Relaxed structures: P63/mmc Hf(0001) on P6/mmm TaB2(0001)

7 cells of Hf(0001) on 7 of TaB2(0001), with [5-1-40] along [5-4-10]; the film is strained by −3.2% and −3.2% in the plane and +1.2% along its normal. The learned potential PET-MAD placed the film on the substrate, for up to three pairs of terminations. DFT then relaxed up to 6 Å on each side of the interface, with the rest of the substrate held and the rest of the film rigid, and the same atoms of each slab alone.

The interface (B56Hf35Ta28), relaxed in r2SCAN+rVV10:
119
Lattice="-1.541 8.0072 0 -6.1639 -5.3381 0 0 0 38.4" pbc="T T F"
Ta -4.625 -2.67 7.464
Ta -6.166 -0.001 7.464
Ta -3.084 -0.001 7.464
Ta -0.002 -0.001 7.464
Ta -4.625 2.668 7.464
Ta -1.543 2.668 7.464
Ta -3.084 5.338 7.464
B -6.166 -3.56 9.017
B -6.166 -1.779 9.017
B -3.084 -1.779 9.017
B -4.625 -0.891 9.017
B -1.543 -0.891 9.017
B -4.625 0.89 9.017
B -1.543 0.89 9.017
B -6.166 1.778 9.017
B -3.084 1.778 9.017
B -6.166 3.559 9.017
B -3.084 3.559 9.017
B -4.625 4.447 9.017
B -1.543 4.447 9.017
B -1.543 6.228 9.017
Ta -4.623 -2.67 10.682
Ta -6.164 -0.001 10.682
Ta -3.082 -0.001 10.682
Ta -4.623 2.668 10.682
Ta -1.541 2.668 10.682
Ta -3.082 5.337 10.682
Ta -1.541 8.006 10.682
B -6.164 -3.559 12.339
B -6.164 -1.779 12.339
B -3.082 -1.779 12.339
B -4.623 -0.89 12.339
B -1.541 -0.89 12.339
B -4.623 0.89 12.339
B -1.541 0.89 12.339
B -6.164 1.779 12.339
B -3.082 1.779 12.339
B -6.164 3.559 12.339
B -3.082 3.559 12.339
B -4.623 4.448 12.339
B -1.541 4.448 12.339
B -1.541 6.228 12.339
Ta -4.623 -2.669 13.994
Ta -6.164 0 13.994
Ta -3.082 0 13.994
Ta 0 0 13.994
Ta -4.623 2.669 13.994
Ta -1.541 2.669 13.994
Ta -3.082 5.338 13.994
B -6.168 -3.559 15.649
B -6.164 -1.782 15.649
B -4.625 -0.888 15.649
B -4.622 0.888 15.649
B -6.167 1.78 15.648
B -3.084 1.78 15.649
B -6.164 3.558 15.649
B -3.08 3.56 15.649
B -1.544 4.449 15.649
B -4.622 4.45 15.65
B -3.08 -1.781 15.651
B -1.544 -0.89 15.653
B -1.541 0.887 15.65
B -1.543 6.227 15.651
Ta -4.625 -2.668 17.268
Ta -6.164 -0.001 17.264
Ta -3.083 0.001 17.272
Ta -7.703 2.668 17.273
Ta -4.628 2.669 17.264
Ta -1.545 2.667 17.267
Ta -3.086 5.338 17.279
B -6.163 -3.561 18.967
B -6.169 -1.782 18.958
B -3.087 -1.77 18.97
B -4.62 -0.892 18.97
B -1.539 -0.888 18.967
B -4.626 0.891 18.97
B -1.538 0.889 18.964
B -6.163 1.772 18.959
B -3.085 1.779 18.965
B -6.163 3.566 18.967
B -3.093 3.554 18.966
B -1.546 4.439 18.959
B -4.632 4.453 18.969
B -1.545 6.227 18.959
Hf -6.175 -0.03 20.622
Hf -3.068 0.037 20.65
Hf -7.665 2.657 20.637
Hf -1.553 2.655 20.644
Hf -3.09 5.331 20.607
Hf -4.644 -2.641 20.668
Hf -4.647 2.668 20.661
Hf -6.474 -1.839 23.267
Hf -6.088 1.297 23.327
Hf -3.737 -0.765 23.413
Hf -0.907 0.506 23.372
Hf -3.206 2.339 23.35
Hf -5.628 4.193 23.38
Hf -2.754 5.41 23.47
Hf -4.77 -2.102 25.881
Hf -1.909 -0.958 25.881
Hf -4.33 0.948 25.881
Hf -1.468 2.092 25.881
Hf -6.752 2.855 25.881
Hf -3.89 3.999 25.881
Hf -1.028 5.143 25.881
Hf -6.533 -1.853 28.465
Hf -3.671 -0.709 28.465
Hf -0.809 0.435 28.465
Hf -6.093 1.197 28.465
Hf -3.231 2.341 28.465
Hf -5.653 4.248 28.465
Hf -2.791 5.392 28.465
Hf -4.77 -2.109 30.932
Hf -1.908 -0.965 30.932
Hf -4.33 0.942 30.932
Hf -1.468 2.086 30.932
Hf -6.751 2.848 30.932
Hf -3.889 3.992 30.932
Hf -1.027 5.136 30.932

The strained slab of P63/mmc Hf(0001) alone (Hf35), relaxed in r2SCAN+rVV10:
35
Lattice="-1.541 8.0072 0 -6.1639 -5.3381 0 0 0 24" pbc="T T F"
Hf -4.808 -2.068 6.955
Hf -1.946 -0.924 6.955
Hf -4.367 0.984 6.956
Hf -1.506 2.127 6.956
Hf -6.789 2.89 6.955
Hf -3.927 4.034 6.955
Hf -1.065 5.178 6.956
Hf -6.593 -1.827 9.371
Hf -3.731 -0.683 9.371
Hf -0.869 0.461 9.371
Hf -6.153 1.224 9.371
Hf -3.291 2.368 9.371
Hf -5.713 4.274 9.371
Hf -2.851 5.418 9.371
Hf -4.81 -2.105 12.001
Hf -1.948 -0.961 12.001
Hf -4.37 0.945 12.001
Hf -1.508 2.089 12.001
Hf -6.791 2.852 12.001
Hf -3.929 3.996 12.001
Hf -1.067 5.14 12.001
Hf -6.573 -1.856 14.585
Hf -3.711 -0.712 14.585
Hf -0.849 0.432 14.585
Hf -6.132 1.194 14.585
Hf -3.271 2.338 14.585
Hf -5.692 4.245 14.585
Hf -2.83 5.389 14.585
Hf -4.809 -2.112 17.052
Hf -1.948 -0.968 17.052
Hf -4.369 0.939 17.052
Hf -1.507 2.083 17.052
Hf -6.791 2.845 17.052
Hf -3.929 3.989 17.052
Hf -1.067 5.133 17.052
